Relaxed crystal structures

Li5CoO4 (Aea2), relaxed in r2SCAN+U:
{"group": "Aea2", "cell": {"a": 4.655, "b": 8.732, "c": 9.309}, "sites": [["Li", "4a", 0, 0, 0], ["Li", "8b", 0.0282, 0.2054, 0.236], ["Li", "8b", 0.0592, 0.2197, 0.4832], ["Co", "4a", 0, 0, 0.7245], ["O", "8b", 0.1599, 0.1405, 0.8559], ["O", "8b", 0.2258, 0.368, 0.1126]]}

ZnCoO2 (I-42d), relaxed in r2SCAN+U:
{"group": "I-42d", "cell": {"a": 4.567, "c": 9.133}, "sites": [["Co", "4a", 0, 0, 0], ["Zn", "4b", 0, 0, 0.5], ["O", "8d", 0.253, 0.25, 0.125]]}

CoTaO4 (I41md), relaxed in r2SCAN+U:
{"group": "I4_1md", "cell": {"a": 6.548, "c": 6.111}, "sites": [["Co", "4a", 0, 0, 0], ["Ta", "4a", 0, 0, 0.5104], ["O", "8b", 0, 0.2915, 0.9881], ["O", "8b", 0, 0.3037, 0.508]]}

CoSnO3 (R3c), relaxed in r2SCAN:
{"group": "R3c", "cell": {"a": 5.269, "c": 13.965}, "sites": [["Co", "6a", 0, 0, 0.286], ["Sn", "6a", 0, 0, -0.002], ["O", "18b", 0.0358, 0.3619, 0.064]]}

LaCoO3 (R-3c), relaxed in r2SCAN+U:
{"group": "R-3c", "cell": {"a": 5.502, "c": 13.246}, "sites": [["La", "6a", 0, 0, 0.25], ["Co", "6b", 0, 0, 0], ["O", "18e", 0.4429, 0, 0.25]]}

AcCoO3 (C2/c), relaxed in r2SCAN+U:
{"group": "I2/a", "cell": {"a": 5.512, "b": 5.548, "c": 8.114, "beta": 90.19}, "sites": [["Ac", "4e", 0.25, 0.2507, 0], ["Co", "4c", 0.75, 0.25, 0.25], ["O", "4e", 0.25, 0.7398, 0], ["O", "8f", 0.0239, 0.0402, 0.2454]]}
